Monoclinic Y7ScO4 from first principles

This crystal was modelled from Sc2O (I41/amd; itself a constructed crystal) by replacing 87.5% of the Sc by Y in an ordered pattern.

Structure relaxed by r2SCAN in a DFT program. Relaxed separately: the hybrid HSE06, PBEsol and the machine-learned potential MACE-MPA-0.

Computing times, on virtual CPUs of a shared AMD EPYC server
Method | k-points | One run
r2SCAN | 6×6×5 | 2.6 min on 1 CPU
PBEsol | 6×6×5 | 1.8 min on 1 CPU
HSE06 | 6×6×5 | 1.7 min on 8 CPUs
MACE-MPA-0 | n/a | under 1 s on 1 CPU
One run is the wall time to compute the 12-atom cell from scratch, at fixed geometry with those k-points, plus any analysis of its bands, orbitals and charges, which differs between methods.

HSE06 tends to make a metal's bands too wide and its moments too large, so a GGA is often nearer to measurement. The density of states is a broadened average over interpolated bands, and can be 20% or more from the value at the Fermi level itself.

The crystal is monoclinic (C2). Its primitive cell in extended XYZ format, in Å:
12
Lattice="-2.3965 -2.3134 -5.3077 2.3965 2.3134 -5.3077 4.7891 -4.6228 0" pbc="T T T"
O 0.019 -2.187 -2.677
O 4.77 -2.436 -2.677
O 0 0 -5.229
O 2.395 -2.311 -0.032
Y 2.395 -2.311 -8.145
Y 0.066 -2.299 -5.118
Y 4.723 -2.324 -5.118
Y 2.402 0.084 -5.517
Y 2.388 -4.706 -5.517
Y 0 0 -7.769
Y 2.395 -2.311 -2.464
Sc 0 0 -2.814

Property | r2SCAN | HSE06 | PBEsol | MACE-MPA-0
Formation energy (eV/atom) | −2.069 | −1.960 | −1.988 | −1.929
Volume per atom (Å³) | 19.60 | 19.56 | 18.89 | 19.54
Bulk modulus (GPa) | n/a | n/a | 93 | 84
Density of states within 0.4 eV of E_F (states/eV per atom) | 0.59 | 0.42 | 0.69 | n/a
Shear modulus (GPa) | n/a | n/a | 55 | 43
Debye temperature from elasticity (K) | n/a | n/a | 397 | 356

It has no band gap in r2SCAN, and the states at the Fermi level are mainly Y d. It has none in HSE06 either.

At 0 K, r2SCAN finds no imaginary vibration at the zone centre. Its r2SCAN energy of mixing from Sc2O and Y2O in the I41/amd structure is +14 meV/atom.